Relaxed crystal structures

Bi4MgS7 (Cm), relaxed in r2SCAN+rVV10:
{"group": "Cm", "cell": {"a": 12.886, "b": 3.947, "c": 12.023, "beta": 105.45}, "sites": [["Bi", "2a", 0, 0, 0], ["Bi", "2a", 0.1488, 0, 0.4322], ["Bi", "2a", 0.3107, 0, 0.1561], ["Bi", "2a", 0.6603, 0, 0.7467], ["Mg", "2a", 0.8982, 0, 0.5737], ["S", "2a", 0.0268, 0, 0.7719], ["S", "2a", 0.2847, 0, 0.6383], ["S", "2a", 0.3425, 0, 0.9466], ["S", "2a", 0.528, 0, 0.5348], ["S", "2a", 0.6608, 0, 0.0412], ["S", "2a", 0.7701, 0, 0.3745], ["S", "2a", 0.9664, 0, 0.2128]]}

Y4MgS7 (Cm), relaxed in r2SCAN+rVV10:
{"group": "Cm", "cell": {"a": 12.539, "b": 3.793, "c": 11.439, "beta": 105.27}, "sites": [["Y", "2a", 0, 0, 0], ["Y", "2a", 0.1166, 0, 0.4379], ["Y", "2a", 0.3074, 0, 0.2033], ["Y", "2a", 0.6928, 0, 0.7976], ["Mg", "2a", 0.8883, 0, 0.584], ["S", "2a", 0.0366, 0, 0.7825], ["S", "2a", 0.2711, 0, 0.6524], ["S", "2a", 0.339, 0, 0.9537], ["S", "2a", 0.5017, 0, 0.5138], ["S", "2a", 0.6605, 0, 0.0578], ["S", "2a", 0.7467, 0, 0.3659], ["S", "2a", 0.9641, 0, 0.2212]]}

CaBi4S7 (Cm), relaxed in r2SCAN+rVV10:
{"group": "Cm", "cell": {"a": 13.419, "b": 3.987, "c": 11.855, "beta": 104.1}, "sites": [["Ca", "2a", 0, 0, 0], ["Bi", "2a", 0.1259, 0, 0.4453], ["Bi", "2a", 0.2505, 0, 0.8616], ["Bi", "2a", 0.425, 0, 0.5844], ["Bi", "2a", 0.767, 0, 0.1867], ["S", "2a", 0.0703, 0, 0.656], ["S", "2a", 0.1399, 0, 0.2152], ["S", "2a", 0.3804, 0, 0.072], ["S", "2a", 0.4801, 0, 0.3836], ["S", "2a", 0.6421, 0, 0.9705], ["S", "2a", 0.7868, 0, 0.4591], ["S", "2a", 0.8569, 0, 0.7868]]}

Er4CdS7 (Cm), relaxed in r2SCAN+rVV10:
{"group": "Cm", "cell": {"a": 12.507, "b": 3.769, "c": 11.452, "beta": 105.41}, "sites": [["Er", "2a", 0, 0, 0], ["Er", "2a", 0.1045, 0, 0.4299], ["Er", "2a", 0.3078, 0, 0.2106], ["Er", "2a", 0.6942, 0, 0.8113], ["Cd", "2a", 0.8769, 0, 0.5836], ["S", "2a", 0.0351, 0, 0.7836], ["S", "2a", 0.2478, 0, 0.6522], ["S", "2a", 0.3398, 0, 0.9543], ["S", "2a", 0.4734, 0, 0.4759], ["S", "2a", 0.6594, 0, 0.0569], ["S", "2a", 0.7295, 0, 0.3565], ["S", "2a", 0.9581, 0, 0.214]]}

MgSc4S7 (Cm), relaxed in r2SCAN+rVV10:
{"group": "Cm", "cell": {"a": 11.967, "b": 3.576, "c": 10.995, "beta": 104.46}, "sites": [["Sc", "2a", 0, 0, 0], ["Sc", "2a", 0.1103, 0, 0.43], ["Sc", "2a", 0.3052, 0, 0.2004], ["Sc", "2a", 0.6944, 0, 0.8072], ["Mg", "2a", 0.8822, 0, 0.5827], ["S", "2a", 0.0379, 0, 0.7863], ["S", "2a", 0.2554, 0, 0.6495], ["S", "2a", 0.3412, 0, 0.9532], ["S", "2a", 0.4921, 0, 0.4949], ["S", "2a", 0.6585, 0, 0.0545], ["S", "2a", 0.7368, 0, 0.3578], ["S", "2a", 0.9598, 0, 0.2157]]}
